Relaxed structures from a DFT study of Co on Rh's site at the 1/2⟨110⟩ edge dislocation in Rh (Fm-3m)

They can include metastable forms and reference structures, such as a clean host or a free molecule. Learned potentials proposed many of the starting structures, and made any amorphous part.

The defect in the dipole's cell (CoRh743, net moment 2 μB), relaxed in PBEsol with the first 500 atoms held:
744
Lattice="41.6992 0 0 0.0692 26.1953 2.3156 0 0 9.2623" pbc="T T T"
Rh 16.78 1.034 0.742
Rh 36.153 1.019 0.745
Rh 14 1.176 0.719
Rh 38.925 1.153 0.724
Rh 0.006 1.285 0.7
Rh 11.214 1.309 0.691
Rh 2.791 1.379 0.671
Rh 5.601 1.407 0.656
Rh 8.422 1.389 0.664
Rh 30.493 7.317 0.715
Rh 33.156 7.396 0.716
Rh 35.806 7.503 0.72
Rh 38.43 7.634 0.739
Rh 25.084 0.738 0.801
Rh 27.861 0.737 0.801
Rh 22.314 0.795 0.788
Rh 30.628 0.792 0.788
Rh 19.55 0.901 0.766
Rh 33.389 0.894 0.767
Rh 14.578 7.658 0.751
Rh 12.017 7.824 0.811
Rh 41.007 7.792 0.788
Rh 1.848 7.905 0.868
Rh 4.384 7.889 0.949
Rh 9.481 7.899 0.9
Rh 6.939 7.875 0.963
Rh 7.033 3.547 1.344
Rh 12.718 3.399 1.441
Rh 1.308 3.503 1.411
Rh 9.903 3.521 1.391
Rh 4.162 3.551 1.354
Rh 23.738 2.932 1.529
Rh 26.478 2.904 1.532
Rh 29.216 2.93 1.529
Rh 20.998 3.008 1.517
Rh 31.953 3.004 1.519
Rh 18.252 3.119 1.499
Rh 34.696 3.109 1.502
Rh 37.447 3.234 1.481
Rh 15.493 3.253 1.474
Rh 40.213 3.371 1.452
Rh 31.776 9.541 1.483
Rh 34.407 9.638 1.492
Rh 37.022 9.764 1.509
Rh 13.395 9.936 1.548
Rh 39.62 9.91 1.537
Rh 34.248 16.243 1.51
Rh 36.844 16.389 1.54
Rh 0.509 10.043 1.577
Rh 3.093 10.103 1.615
Rh 5.663 10.103 1.632
Rh 8.229 10.099 1.623
Rh 10.809 10.058 1.59
Rh 39.457 16.518 1.558
Rh 0.388 16.619 1.567
Rh 10.941 16.633 1.568
Rh 3.026 16.684 1.574
Rh 5.665 16.708 1.577
Rh 8.304 16.691 1.575
Rh 5.607 5.671 1.94
Rh 2.731 5.662 2.002
Rh 8.459 5.662 1.965
Rh 11.401 5.601 2.108
Rh 16.992 5.339 2.244
Rh 35.967 5.327 2.25
Rh 14.24 5.472 2.208
Rh 38.702 5.452 2.223
Rh 41.498 5.583 2.156
Rh 7.062 25.436 2.25
Rh 22.426 5.138 2.272
Rh 25.132 5.09 2.277
Rh 27.836 5.09 2.277
Rh 30.541 5.136 2.273
Rh 19.714 5.225 2.262
Rh 33.25 5.219 2.264
Rh 33.052 11.78 2.257
Rh 35.662 11.901 2.276
Rh 38.263 12.043 2.299
Rh 12.157 12.201 2.336
Rh 40.862 12.181 2.328
Rh 35.438 18.519 2.309
Rh 38.056 18.652 2.33
Rh 1.667 18.846 2.336
Rh 40.704 18.763 2.335
Rh 4.334 18.893 2.336
Rh 7.002 18.897 2.336
Rh 9.669 18.858 2.336
Rh 34.92 25 2.33
Rh 37.693 25.135 2.309
Rh 15.367 25.154 2.306
Rh 12.598 25.284 2.283
Rh 40.458 25.262 2.287
Rh 1.52 25.368 2.266
Rh 4.286 25.429 2.251
Rh 9.834 25.385 2.261
Rh 1.765 12.274 2.36
Rh 4.365 12.309 2.383
Rh 6.959 12.308 2.386
Rh 9.555 12.281 2.368
Rh 29.353 24.784 2.384
Rh 32.139 24.871 2.355
Rh 15.391 1.105 3.046
Rh 37.538 1.086 3.05
Rh 12.607 1.247 3.021
Rh 40.314 1.221 3.028
Rh 1.398 1.339 3
Rh 4.191 1.401 2.976
Rh 7.014 1.404 2.972
Rh 9.82 1.358 2.991
Rh 29.16 7.291 3.031
Rh 31.826 7.352 3.031
Rh 34.484 7.447 3.033
Rh 15.878 7.583 3.05
Rh 37.122 7.566 3.042
Rh 34.305 14.039 3.05
Rh 26.473 0.73 3.118
Rh 20.932 0.843 3.093
Rh 23.698 0.76 3.112
Rh 29.246 0.758 3.112
Rh 32.009 0.839 3.093
Rh 18.166 0.966 3.069
Rh 34.77 0.955 3.071
Rh 13.291 7.742 3.093
Rh 39.725 7.71 3.074
Rh 0.58 7.864 3.14
Rh 36.904 14.182 3.078
Rh 39.507 14.319 3.099
Rh 0.423 14.427 3.116
Rh 10.9 14.44 3.12
Rh 3.044 14.491 3.131
Rh 5.663 14.512 3.139
Rh 8.281 14.496 3.134
Rh 36.52 20.767 3.131
Rh 39.245 20.887 3.111
Rh 0.26 20.987 3.099
Rh 11.084 21.003 3.098
Rh 2.967 21.057 3.092
Rh 5.671 21.086 3.089
Rh 8.376 21.067 3.091
Rh 3.115 7.908 3.229
Rh 10.748 7.88 3.169
Rh 33.753 20.635 3.176
Rh 5.66 7.875 3.282
Rh 8.213 7.888 3.255
Rh 2.727 3.541 3.696
Rh 5.598 3.55 3.658
Rh 8.47 3.543 3.677
Rh 11.318 3.47 3.736
Rh 25.108 2.911 3.847
Rh 27.847 2.91 3.847
Rh 22.369 2.965 3.84
Rh 30.584 2.962 3.841
Rh 19.627 3.06 3.824
Rh 33.324 3.054 3.827
Rh 16.875 3.184 3.803
Rh 36.07 3.17 3.808
Rh 14.108 3.325 3.774
Rh 38.828 3.302 3.783
Rh 41.604 3.441 3.75
Rh 33.093 9.586 3.803
Rh 35.717 9.698 3.815
Rh 38.323 9.835 3.837
Rh 35.545 16.317 3.842
Rh 1.567 23.199 3.843
Rh 9.782 23.215 3.841
Rh 4.304 23.256 3.836
Rh 7.043 23.263 3.835
Rh 12.102 10.006 3.884
Rh 40.914 9.983 3.872
Rh 1.802 10.084 3.913
Rh 4.38 10.106 3.942
Rh 6.945 10.101 3.946
Rh 9.517 10.087 3.924
Rh 38.149 16.457 3.866
Rh 40.77 16.573 3.879
Rh 1.706 16.656 3.886
Rh 4.346 16.701 3.892
Rh 6.985 16.704 3.892
Rh 9.623 16.667 3.887
Rh 32.239 22.713 3.938
Rh 35.018 22.852 3.903
Rh 37.778 22.985 3.877
Rh 12.524 23.124 3.856
Rh 40.526 23.104 3.858
Rh 9.921 5.642 4.338
Rh 4.181 5.672 4.271
Rh 7.027 5.668 4.258
Rh 1.252 5.631 4.398
Rh 15.623 5.404 4.545
Rh 12.839 5.542 4.488
Rh 40.089 5.519 4.515
Rh 23.779 5.109 4.591
Rh 26.484 5.084 4.593
Rh 29.188 5.107 4.591
Rh 21.071 5.178 4.583
Rh 31.895 5.173 4.585
Rh 18.355 5.279 4.57
Rh 34.607 5.27 4.573
Rh 37.33 5.388 4.554
Rh 34.359 11.836 4.581
Rh 36.964 11.971 4.602
Rh 39.562 12.115 4.629
Rh 34.145 18.441 4.602
Rh 36.742 18.589 4.638
Rh 39.378 18.711 4.65
Rh 16.755 25.083 4.633
Rh 36.308 25.068 4.635
Rh 13.981 25.221 4.61
Rh 39.076 25.2 4.614
Rh 0.14 25.319 4.592
Rh 11.216 25.34 4.587
Rh 2.901 25.405 4.573
Rh 5.673 25.44 4.565
Rh 8.449 25.417 4.569
Rh 0.464 12.235 4.659
Rh 10.856 12.248 4.668
Rh 3.066 12.298 4.689
Rh 5.662 12.311 4.703
Rh 8.256 12.3 4.695
Rh 0.334 18.808 4.651
Rh 11.001 18.823 4.651
Rh 3 18.874 4.652
Rh 5.669 18.9 4.652
Rh 8.336 18.883 4.652
Rh 30.748 24.82 4.686
Rh 33.53 24.933 4.658
Rh 0.006 1.285 5.331
Rh 11.214 1.309 5.322
Rh 2.791 1.379 5.302
Rh 5.601 1.407 5.287
Rh 8.422 1.389 5.295
Rh 30.493 7.317 5.347
Rh 33.156 7.396 5.347
Rh 25.084 0.738 5.432
Rh 27.861 0.737 5.432
Rh 22.314 0.795 5.419
Rh 30.628 0.792 5.419
Rh 19.55 0.901 5.397
Rh 33.389 0.894 5.398
Rh 16.78 1.034 5.373
Rh 36.153 1.019 5.376
Rh 14 1.176 5.35
Rh 38.925 1.153 5.355
Rh 35.806 7.503 5.351
Rh 38.43 7.634 5.37
Rh 14.578 7.658 5.382
Rh 12.017 7.824 5.443
Rh 41.007 7.792 5.419
Rh 35.604 14.11 5.38
Rh 38.204 14.253 5.405
Rh 40.813 14.378 5.423
Rh 1.733 14.465 5.44
Rh 9.59 14.474 5.443
Rh 37.885 20.829 5.435
Rh 40.603 20.94 5.42
Rh 1.614 21.026 5.41
Rh 9.729 21.04 5.409
Rh 12.44 20.958 5.419
Rh 4.32 21.077 5.406
Rh 7.023 21.083 5.405
Rh 1.848 7.905 5.5
Rh 9.481 7.899 5.531
Rh 4.354 14.506 5.452
Rh 6.972 14.509 5.454
Rh 35.145 20.702 5.464
Rh 4.384 7.889 5.58
Rh 6.939 7.875 5.594
Rh 1.308 3.503 6.042
Rh 7.033 3.547 5.975
Rh 9.903 3.521 6.022
Rh 4.162 3.551 5.985
Rh 20.998 3.008 6.148
Rh 18.252 3.119 6.13
Rh 34.696 3.109 6.133
Rh 37.447 3.234 6.112
Rh 15.493 3.252 6.105
Rh 12.718 3.399 6.072
Rh 40.213 3.371 6.083
Rh 31.776 9.541 6.114
Rh 34.407 9.638 6.123
Rh 37.022 9.764 6.14
Rh 34.248 16.243 6.141
Rh 5.673 23.266 6.15
Rh 23.738 2.932 6.16
Rh 26.478 2.904 6.163
Rh 29.216 2.93 6.161
Rh 31.953 3.004 6.15
Rh 13.395 9.936 6.179
Rh 39.62 9.91 6.169
Rh 0.509 10.043 6.208
Rh 3.093 10.103 6.246
Rh 10.809 10.058 6.221
Rh 36.844 16.389 6.171
Rh 39.457 16.518 6.189
Rh 0.388 16.619 6.198
Rh 10.941 16.633 6.199
Rh 3.026 16.684 6.205
Rh 5.665 16.708 6.208
Rh 8.304 16.691 6.206
Rh 33.633 22.782 6.235
Rh 36.4 22.92 6.205
Rh 39.153 23.047 6.183
Rh 13.897 23.066 6.181
Rh 0.198 23.155 6.166
Rh 2.935 23.233 6.154
Rh 8.413 23.245 6.153
Rh 11.152 23.174 6.163
Rh 5.663 10.103 6.263
Rh 8.229 10.099 6.254
Rh 2.731 5.662 6.633
Rh 5.607 5.671 6.571
Rh 8.459 5.662 6.597
Rh 11.401 5.601 6.739
Rh 14.24 5.472 6.839
Rh 41.498 5.583 6.787
Rh 22.426 5.138 6.903
Rh 25.132 5.09 6.908
Rh 27.836 5.09 6.908
Rh 30.541 5.136 6.904
Rh 19.714 5.225 6.893
Rh 33.25 5.219 6.895
Rh 16.992 5.339 6.875
Rh 35.967 5.327 6.881
Rh 38.702 5.452 6.854
Rh 33.052 11.78 6.888
Rh 35.662 11.901 6.907
Rh 38.263 12.043 6.93
Rh 35.438 18.519 6.94
Rh 37.693 25.135 6.94
Rh 15.367 25.154 6.937
Rh 12.598 25.284 6.914
Rh 40.458 25.262 6.919
Rh 1.52 25.368 6.897
Rh 4.286 25.429 6.883
Rh 7.062 25.436 6.881
Rh 9.834 25.385 6.892
Rh 12.157 12.201 6.967
Rh 40.862 12.181 6.959
Rh 1.765 12.274 6.991
Rh 4.365 12.309 7.014
Rh 6.959 12.308 7.017
Rh 9.555 12.281 6.999
Rh 38.056 18.652 6.961
Rh 1.667 18.846 6.967
Rh 40.704 18.763 6.967
Rh 4.334 18.893 6.967
Rh 7.002 18.897 6.967
Rh 9.669 18.858 6.967
Rh 29.353 24.784 7.015
Rh 32.139 24.871 6.986
Rh 34.92 25 6.961
Rh 1.398 1.339 7.631
Rh 4.191 1.401 7.607
Rh 7.014 1.404 7.603
Rh 9.82 1.358 7.622
Rh 26.473 0.73 7.749
Rh 20.932 0.843 7.724
Rh 23.698 0.76 7.743
Rh 29.246 0.758 7.742
Rh 32.009 0.839 7.724
Rh 18.166 0.966 7.7
Rh 34.77 0.955 7.702
Rh 15.391 1.105 7.677
Rh 37.538 1.086 7.681
Rh 12.607 1.247 7.652
Rh 40.314 1.221 7.659
Rh 29.16 7.291 7.662
Rh 31.826 7.352 7.662
Rh 34.484 7.447 7.663
Rh 15.878 7.583 7.681
Rh 37.122 7.566 7.673
Rh 13.291 7.742 7.723
Rh 39.725 7.71 7.705
Rh 34.305 14.039 7.682
Rh 36.904 14.182 7.709
Rh 39.507 14.319 7.73
Rh 0.423 14.427 7.747
Rh 39.245 20.887 7.742
Rh 0.26 20.987 7.73
Rh 11.084 21.003 7.729
Rh 2.967 21.057 7.723
Rh 5.671 21.086 7.721
Rh 8.376 21.067 7.722
Rh 0.58 7.864 7.771
Rh 10.748 7.88 7.8
Rh 10.9 14.44 7.751
Rh 3.044 14.491 7.762
Rh 5.663 14.512 7.77
Rh 8.281 14.496 7.765
Rh 33.753 20.635 7.808
Rh 36.52 20.767 7.763
Rh 3.115 7.909 7.86
Rh 5.66 7.875 7.913
Rh 8.213 7.888 7.885
Rh 2.727 3.541 8.327
Rh 5.598 3.55 8.288
Rh 8.47 3.543 8.308
Rh 16.874 3.183 8.434
Rh 36.07 3.17 8.439
Rh 14.108 3.325 8.405
Rh 38.828 3.302 8.414
Rh 41.604 3.441 8.381
Rh 11.318 3.469 8.366
Rh 33.093 9.586 8.434
Rh 35.717 9.698 8.446
Rh 25.108 2.911 8.478
Rh 27.847 2.91 8.478
Rh 22.369 2.965 8.471
Rh 30.584 2.962 8.472
Rh 19.627 3.06 8.455
Rh 33.324 3.054 8.457
Rh 38.323 9.835 8.468
Rh 12.102 10.006 8.515
Rh 40.914 9.983 8.503
Rh 1.802 10.084 8.544
Rh 35.545 16.317 8.473
Rh 38.149 16.457 8.497
Rh 40.77 16.573 8.51
Rh 1.706 16.656 8.517
Rh 4.346 16.701 8.523
Rh 6.985 16.704 8.523
Rh 9.623 16.667 8.518
Rh 35.018 22.852 8.534
Rh 37.778 22.985 8.508
Rh 12.524 23.124 8.487
Rh 40.526 23.104 8.489
Rh 1.567 23.199 8.474
Rh 9.782 23.215 8.472
Rh 4.304 23.256 8.467
Rh 7.043 23.263 8.466
Rh 4.38 10.106 8.573
Rh 6.945 10.101 8.577
Rh 9.517 10.087 8.555
Rh 32.239 22.713 8.569
Rh 4.181 5.672 8.902
Rh 7.027 5.668 8.889
Rh 1.251 5.631 9.029
Rh 9.921 5.642 8.969
Rh 12.839 5.542 9.119
Rh 40.089 5.519 9.145
Rh 23.779 5.109 9.221
Rh 26.484 5.084 9.224
Rh 29.188 5.107 9.222
Rh 21.071 5.178 9.214
Rh 31.895 5.173 9.216
Rh 18.355 5.279 9.201
Rh 34.607 5.27 9.204
Rh 15.623 5.404 9.176
Rh 37.33 5.388 9.185
Rh 34.359 11.836 9.212
Rh 36.964 11.971 9.233
Rh 34.145 18.441 9.233
Rh 13.981 25.221 9.241
Rh 39.076 25.2 9.245
Rh 0.14 25.319 9.223
Rh 11.216 25.34 9.218
Rh 2.901 25.405 9.204
Rh 5.673 25.44 9.196
Rh 8.449 25.417 9.2
Rh 39.562 12.115 9.259
Rh 0.464 12.235 9.29
Rh 10.856 12.248 9.299
Rh 3.066 12.298 9.32
Rh 5.662 12.311 9.334
Rh 8.256 12.3 9.326
Rh 36.742 18.589 9.269
Rh 39.378 18.711 9.28
Rh 0.334 18.808 9.282
Rh 11.001 18.823 9.282
Rh 3 18.874 9.282
Rh 5.669 18.9 9.283
Rh 8.336 18.883 9.282
Rh 30.748 24.82 9.317
Rh 33.53 24.933 9.288
Rh 16.755 25.083 9.264
Rh 36.308 25.068 9.266
Rh 35.604 14.11 10.011
Rh 38.204 14.253 10.035
Rh 1.614 21.026 10.041
Rh 9.729 21.04 10.04
Rh 12.44 20.958 10.05
Rh 4.32 21.078 10.036
Rh 7.023 21.083 10.036
Rh 40.813 14.378 10.054
Rh 1.733 14.465 10.071
Rh 4.354 14.506 10.083
Rh 6.972 14.509 10.085
Rh 9.59 14.474 10.074
Rh 35.145 20.702 10.095
Rh 37.885 20.829 10.066
Rh 40.603 20.94 10.051
Rh 36.4 22.92 10.836
Rh 39.153 23.047 10.813
Rh 13.897 23.066 10.812
Rh 0.198 23.155 10.796
Rh 2.935 23.233 10.785
Rh 8.413 23.245 10.784
Rh 11.152 23.174 10.794
Rh 5.673 23.266 10.781
Rh 33.633 22.782 10.866
Rh 22.491 7.321 0.715
Rh 25.158 7.276 0.715
Rh 27.826 7.275 0.715
Rh 19.832 7.403 0.717
Rh 17.189 7.517 0.725
Rh 29.074 16.067 1.433
Rh 21.224 9.548 1.484
Rh 23.86 9.485 1.477
Rh 26.498 9.463 1.474
Rh 29.138 9.482 1.477
Rh 18.598 9.65 1.496
Rh 15.988 9.783 1.516
Rh 21.373 16.12 1.451
Rh 31.659 16.116 1.469
Rh 18.784 16.254 1.509
Rh 16.186 16.406 1.54
Rh 13.572 16.536 1.557
Rh 25.232 18.295 2.09
Rh 27.786 18.286 2.095
Rh 22.576 11.707 2.24
Rh 25.193 11.666 2.229
Rh 27.811 11.663 2.229
Rh 30.432 11.699 2.241
Rh 22.694 18.267 2.168
Rh 30.326 18.262 2.171
Rh 19.96 11.79 2.258
Rh 17.352 11.917 2.279
Rh 14.755 12.065 2.305
Rh 20.163 18.362 2.252
Rh 32.865 18.359 2.255
Rh 17.597 18.531 2.306
Rh 14.979 18.67 2.329
Rh 12.331 18.78 2.334
Rh 18.147 25.011 2.328
Rh 23.72 24.785 2.384
Rh 26.539 24.762 2.395
Rh 20.932 24.874 2.355
Rh 23.824 7.294 3.03
Rh 26.492 7.27 3.03
Rh 21.161 7.358 3.031
Rh 18.508 7.457 3.035
Rh 21.314 13.935 3.018
Rh 23.911 13.877 2.988
Rh 26.504 13.861 2.978
Rh 29.1 13.87 2.99
Rh 31.704 13.925 3.019
Rh 18.716 14.051 3.051
Rh 16.119 14.201 3.08
Rh 13.515 14.338 3.102
Rh 16.527 20.783 3.132
Rh 13.799 20.905 3.11
Rh 19.302 20.643 3.181
Rh 22.197 20.534 3.32
Rh 30.872 20.53 3.305
Rh 25.107 20.501 3.421
Rh 27.954 20.498 3.416
Rh 25.223 16.069 3.735
Rh 27.79 16.065 3.737
Rh 22.541 9.515 3.794
Rh 25.179 9.469 3.79
Rh 27.818 9.467 3.791
Rh 30.457 9.507 3.795
Rh 19.909 9.595 3.805
Rh 17.291 9.714 3.82
Rh 14.69 9.859 3.846
Rh 22.654 16.088 3.763
Rh 30.367 16.08 3.765
Rh 20.075 16.18 3.807
Rh 32.954 16.172 3.805
Rh 17.484 16.332 3.842
Rh 14.88 16.474 3.865
Rh 12.258 16.589 3.879
Rh 20.824 22.717 3.94
Rh 18.04 22.863 3.903
Rh 15.275 23.003 3.876
Rh 23.662 22.627 3.998
Rh 26.536 22.62 4.025
Rh 29.408 22.625 3.993
Rh 23.962 18.271 4.439
Rh 26.511 18.296 4.4
Rh 29.06 18.265 4.444
Rh 26.502 11.659 4.543
Rh 29.121 11.676 4.55
Rh 21.432 18.298 4.529
Rh 31.595 18.294 4.532
Rh 21.267 11.743 4.567
Rh 23.885 11.681 4.551
Rh 31.743 11.734 4.564
Rh 18.654 11.85 4.584
Rh 16.053 11.99 4.607
Rh 13.456 12.138 4.636
Rh 18.886 18.45 4.601
Rh 16.292 18.605 4.636
Rh 13.657 18.728 4.648
Rh 22.325 24.822 4.688
Rh 25.126 24.767 4.708
Rh 27.95 24.766 4.708
Rh 19.539 24.941 4.657
Rh 22.491 7.322 5.346
Rh 25.157 7.277 5.346
Rh 27.825 7.276 5.346
Rh 19.832 7.404 5.349
Rh 22.613 13.898 5.318
Rh 25.208 13.865 5.298
Rh 27.801 13.861 5.298
Rh 30.401 13.89 5.319
Rh 17.189 7.518 5.356
Rh 20.015 13.987 5.353
Rh 33.005 13.975 5.35
Rh 17.419 14.126 5.383
Rh 14.819 14.273 5.407
Rh 12.209 14.395 5.426
Rh 15.16 20.847 5.435
Rh 32.337 20.574 5.541
Rh 17.905 20.715 5.467
Rh 20.726 20.58 5.553
Rh 23.665 20.503 5.707
Rh 26.53 20.499 5.743
Rh 29.397 20.505 5.695
Rh 26.502 16.068 6.049
Rh 21.225 9.548 6.116
Rh 23.859 9.486 6.108
Rh 26.496 9.467 6.106
Rh 29.137 9.482 6.108
Rh 18.6 9.655 6.128
Rh 15.988 9.784 6.147
Rh 21.376 16.122 6.122
Rh 23.932 16.07 6.08
Rh 29.075 16.066 6.063
Rh 31.659 16.116 6.1
Rh 18.785 16.253 6.14
Rh 16.186 16.406 6.17
Rh 13.572 16.536 6.189
Rh 19.427 22.79 6.236
Rh 16.655 22.936 6.204
Rh 25.098 22.62 6.334
Rh 27.972 22.619 6.332
Rh 22.234 22.656 6.283
Rh 30.833 22.655 6.278
Rh 25.232 18.29 6.724
Rh 27.786 18.283 6.729
Rh 22.697 18.248 6.812
Rh 30.326 18.262 6.802
Rh 22.576 11.709 6.875
Rh 25.192 11.669 6.862
Rh 27.811 11.663 6.861
Rh 30.432 11.699 6.872
Rh 19.961 11.794 6.891
Rh 17.352 11.917 6.91
Rh 14.755 12.066 6.936
Rh 20.165 18.367 6.885
Rh 32.865 18.36 6.887
Rh 17.598 18.531 6.939
Rh 14.979 18.67 6.96
Rh 12.332 18.78 6.966
Rh 23.721 24.786 7.016
Rh 26.537 24.762 7.026
Rh 20.931 24.875 6.987
Rh 18.146 25.012 6.96
Rh 23.901 13.896 7.627
Rh 26.501 13.862 7.609
Rh 29.099 13.87 7.621
Rh 23.824 7.294 7.661
Rh 26.491 7.27 7.661
Rh 21.161 7.358 7.662
Rh 18.508 7.457 7.666
Rh 31.702 13.925 7.65
Rh 21.323 13.952 7.656
Rh 18.719 14.054 7.682
Rh 16.121 14.201 7.711
Rh 13.517 14.339 7.733
Rh 13.799 20.905 7.741
Rh 19.301 20.644 7.812
Rh 16.527 20.783 7.763
Rh 30.873 20.53 7.936
Rh 22.199 20.526 7.952
Rh 27.953 20.498 8.048
Rh 25.106 20.497 8.053
Rh 22.541 9.514 8.427
Rh 25.178 9.469 8.421
Rh 27.818 9.467 8.422
Rh 30.457 9.507 8.427
Rh 19.91 9.595 8.436
Co 22.655 16.086 8.394
Rh 25.193 16.067 8.369
Rh 27.78 16.065 8.369
Rh 30.36 16.08 8.395
Rh 20.106 16.176 8.434
Rh 32.952 16.172 8.436
Rh 17.29 9.713 8.451
Rh 14.69 9.859 8.477
Rh 17.494 16.331 8.472
Rh 14.887 16.474 8.496
Rh 12.26 16.589 8.51
Rh 18.039 22.864 8.534
Rh 15.275 23.003 8.507
Rh 23.662 22.626 8.629
Rh 29.408 22.624 8.624
Rh 20.825 22.714 8.57
Rh 26.535 22.619 8.656
Rh 26.506 18.295 9.031
Rh 23.951 18.248 9.067
Rh 29.057 18.265 9.075
Rh 21.268 11.745 9.196
Rh 23.884 11.683 9.18
Rh 26.501 11.66 9.174
Rh 29.121 11.676 9.181
Rh 31.743 11.734 9.195
Rh 18.655 11.85 9.214
Rh 16.053 11.99 9.238
Rh 21.445 18.273 9.151
Rh 31.593 18.293 9.163
Rh 18.892 18.45 9.232
Rh 13.457 12.138 9.267
Rh 16.295 18.604 9.267
Rh 13.659 18.728 9.279
Rh 22.325 24.821 9.318
Rh 25.126 24.767 9.339
Rh 27.95 24.766 9.338
Rh 19.539 24.939 9.288
Rh 22.613 13.912 9.938
Rh 25.207 13.865 9.927
Rh 27.8 13.863 9.928
Rh 30.401 13.89 9.95
Rh 20.015 13.985 9.981
Rh 33.005 13.975 9.981
Rh 17.419 14.127 10.013
Rh 14.819 14.273 10.038
Rh 12.209 14.395 10.057
Rh 17.906 20.715 10.098
Rh 15.161 20.847 10.066
Rh 20.723 20.57 10.177
Rh 32.337 20.574 10.172
Rh 23.671 20.502 10.334
Rh 29.397 20.504 10.325
Rh 26.53 20.5 10.373
Rh 23.929 16.074 10.669
Rh 26.501 16.07 10.681
Rh 16.656 22.935 10.835
Rh 22.235 22.653 10.913
Rh 30.832 22.655 10.909
Rh 19.432 22.786 10.866
Rh 25.099 22.621 10.965
Rh 27.973 22.619 10.963
